Computed properties of K2RuH6 (P-3m1)

K2RuH6 was built from K2RuF6 (P-3m1; itself a constructed crystal) by replacing F by H.

How was it computed?
Structure relaxed by r2SCAN in the program VASP. Also run on that structure: the hybrid HSE06 (VASP) and rSCAN (Quantum ESPRESSO). Relaxed separately: PBEsol (VASP).

Computing times, on virtual CPUs of a shared Intel Xeon server
Method | k-points | One run
r2SCAN (VASP) | 7×7×7 | not given
PBEsol (VASP) | 7×7×7 | not given
rSCAN (Quantum ESPRESSO) | 7×7×7 | 5.5 min on 4 CPUs
HSE06 (VASP) | 4×4×4 | not given
HSE12s (VASP) | 4×4×4 | not given
PBEsol+DMFT (w2dynamics) | 10×6×6 | not given
One run is the wall time to compute the 9-atom cell from scratch, at fixed geometry with those k-points, plus any analysis of its bands, orbitals and charges, which differs between methods. DMFT's k-points and times are for primitive cells, which can have fewer atoms, and one run covers its bands and all the iterations of its loop.

The cell's proportions changed by 40% as it relaxed. A machine-learned potential finds that this structure, once disturbed, distorts and gains at least 209 meV per atom. Optical values are for the mean permittivity over polarisations, from direct transitions, broadened by 0.1 eV or more, and lack excitons, local fields and phonons. They have a k-mesh of their own (10×10×10), which can leave them a few per cent off. For HSE06 they come from the transitions of r2SCAN, all moved by the difference between the direct gaps, which can jump by a few tenths of an eV where that gap changes its k-point or its bands. The onset of absorption is not the band gap. In tests on known crystals, it was typically 23% too low in PBEsol and 8% too low in r2SCAN, but 9% too high with the hybrid HSE06. In tests on transparent crystals, the index at 589 nm was typically 11% too high in PBEsol and 6% too high in r2SCAN, and 3 or 4% off with the hybrid HSE06. In tests on known crystals, the index and extinction at 193 nm were typically 0.1 off, and at times 0.6. A method whose gap is too narrow can find absorption in a crystal that is really transparent at that wavelength.

Where are the atoms?
The crystal is trigonal (P-3m1). Its primitive cell in POSCAR format:
K2RuH6
1.0
5.9559 0 0
-2.9779 5.1579 0
0 0 3.5075
H K Ru
6 2 1
Direct
0.1503 0.8497 0.8241
0.8497 0.1503 0.1759
0.1503 0.3007 0.8241
0.8497 0.6993 0.1759
0.6993 0.8497 0.8241
0.3007 0.1503 0.1759
0.3333 0.6667 0.3248
0.6667 0.3333 0.6752
0 0 0

K has 6 H at 2.58 Å.

What does the calculation predict?
Property | r2SCAN | HSE06 | PBEsol | rSCAN
Band gap (eV) | 0.57 | 1.66 | 0.40 | 0.53
Formation energy (eV/atom) | −0.013 | n/a | −0.006 | n/a
Volume per atom (Å³) | 11.97 | n/a | 11.59 | n/a
Onset of strong absorption (10 per μm), in eV | 1.83 | 2.72 | 2.04 | n/a
Reflectance at 589 nm (%) | 32.5 | 17.2 | 29.4 | n/a
Refractive index at 589 nm | 3.05 | 2.42 | 3.23 | n/a
Extinction coefficient at 193 nm | 1.50 | 0.77 | 1.34 | n/a

In r2SCAN the gap is direct; the valence edge is mainly Ru d; the conduction edge is mainly H s. Dynamical mean-field theory (PBEsol+DMFT in w2dynamics; U = 4.8 eV and J = 0.62 eV on Ru d) describes the paramagnet at 600 K. Such results depend on U and J, and a gap is typically 0.6 eV off. The paramagnet is an insulator, whose states are 94% Ru d just below the gap and 44% just above. It has a gap of about 0.8 eV and no large unscreened d moment.